Relaxed structures from a DFT study of B on Si's site next to Ga on Si's site in SiO2 (P3221)

They can include metastable forms, forms that only their symmetry keeps from distorting, and reference structures, such as a clean host or a free molecule. Many lattices were held, and may come from another functional. Learned potentials proposed many of the starting structures, and made any amorphous part.

A supercell with the defect (1 B, 1 Ga, 96 O and 46 Si atoms, charge -1, net moment 1 μB), relaxed in HSE06:
144
Lattice="-12.2981 4.2602 0 -2.4596 -12.7805 0 7.3788 4.2602 10.8321" pbc="T T T"
Si -6.096 -10.529 0.021
Si -8.574 -6.257 0.025
Si -3.614 -6.263 0.016
Si -10.995 -1.99 0.004
O -12.031 -6.053 0.561
O -9.532 -1.668 0.579
O -4.609 -1.736 0.642
O -4.638 -10.272 0.656
O -7.109 -6.029 0.658
O -2.164 -6.026 0.676
O -12.013 2.431 0.672
O -7.091 2.524 0.655
O -2.182 -11.033 1.14
O -2.179 -2.519 1.14
O -7.082 -2.403 1.127
O -9.548 1.727 1.133
O -4.639 -6.767 1.155
O -9.593 -6.709 1.183
O -11.983 -2.496 1.177
O -4.634 1.794 1.202
Si -3.622 -10.777 1.802
Si -11.082 -6.523 1.798
Si -6.093 -6.519 1.807
Si -1.139 -6.517 1.827
Si -3.622 -2.26 1.802
Si -8.559 -2.219 1.759
Si -10.992 1.935 1.823
Si -6.097 2.037 1.827
O -11.58 -7.976 2.332
O -9.095 -3.593 2.321
O -1.663 -7.91 2.44
O -1.684 0.625 2.448
O -6.602 -7.896 2.466
O -4.152 -3.629 2.459
O -11.465 0.555 2.499
O -6.615 0.658 2.461
O -8.496 -1.098 2.924
O -3.526 -9.667 2.967
O -11.166 -5.502 3.009
O -6.008 -5.397 2.958
O -1.058 -5.415 2.997
O 1.369 -1.202 2.982
O -3.54 -1.142 2.961
O -6.038 3.16 2.981
Si -7.55 -8.491 3.63
Si -2.576 -8.535 3.61
Si -5.082 -4.262 3.618
Si -7.561 0.011 3.598
Si -2.605 -0.006 3.609
Si -9.99 4.233 3.561
Ga -10.062 -4.254 3.665
Si -0.078 -4.33 3.692
O 1.379 1.108 4.228
O -3.513 -7.398 4.259
O -8.465 -7.341 4.273
O -1.02 -3.154 4.287
O -6.018 -3.133 4.271
O -8.491 1.142 4.264
O -3.535 1.13 4.268
O 1.082 -7.189 4.424
O -6.607 -0.62 4.733
O -1.664 -0.644 4.749
O -9.029 3.653 4.725
O -1.64 -9.166 4.76
O -4.147 -4.903 4.765
O -4.152 3.633 4.77
O 0.829 -4.931 4.863
O -9.027 -4.827 4.996
Si -3.583 -6.268 5.409
Si -6.145 -2.002 5.414
Si -1.157 -2.02 5.417
Si 1.338 2.225 5.39
Si -8.547 2.277 5.403
Si -3.62 2.26 5.417
Si -8.521 -6.246 5.474
B 1.253 -6.136 5.524
O -2.125 -5.987 6.017
O -9.692 -1.784 5.964
O -7.085 2.502 6.04
O -7.027 -6.104 6.074
O -4.702 -1.765 6.094
O 0.262 -1.733 6.116
O 2.784 2.444 6.062
O -2.166 2.511 6.058
O -7.205 -2.457 6.529
O -2.215 -2.501 6.536
O 0.303 1.74 6.535
O -4.559 -6.788 6.587
O 0.386 -6.647 6.553
O 2.742 -2.439 6.576
O -4.628 1.759 6.573
O -7.038 5.943 6.633
Si -8.693 -2.215 7.127
Si -6.022 -6.574 7.228
Si -1.08 -6.463 7.157
Si -3.652 -2.247 7.214
Si 1.296 -2.228 7.248
Si -6.09 2.003 7.205
Si -1.134 2.024 7.201
Si 3.797 1.976 7.231
O -1.61 -7.845 7.811
O 3.196 -7.834 7.898
O -4.144 -3.624 7.885
O 0.794 -3.597 7.916
O -6.616 0.63 7.851
O 3.264 0.607 7.893
O -1.669 0.667 7.88
O -4.078 4.831 7.888
O -1.087 -5.36 8.345
O 3.719 -5.317 8.271
O -3.542 -1.107 8.349
O -1.017 3.17 8.327
O -5.967 -5.451 8.382
O 1.374 -1.116 8.412
O -6.021 3.13 8.357
O 3.846 3.111 8.379
Si 2.301 -8.517 9.037
Si -5.076 -4.28 9.026
Si -0.16 -4.248 9.039
Si -7.591 -0.005 8.972
Si -2.607 0.018 9.02
Si -5.078 4.254 9.015
Si -0.081 4.313 8.97
Si 2.322 0.011 9.053
O -6.065 -3.179 9.65
O -6.008 5.41 9.639
O -1.032 5.428 9.643
O 1.341 -7.428 9.737
O -1.112 -3.14 9.716
O 3.835 -3.103 9.672
O -3.549 1.143 9.681
O 1.392 1.164 9.677
O -6.675 -0.686 10.112
O 0.857 3.687 10.123
O -4.142 -4.881 10.193
O 0.768 -4.901 10.186
O -1.671 -0.628 10.158
O 3.247 -0.613 10.22
O -4.196 3.63 10.204
O 5.719 3.632 10.181
Si -6.117 -2.035 10.785
Si 6.218 2.243 10.825
Si 1.319 2.309 10.811
Si -1.155 6.519 10.826
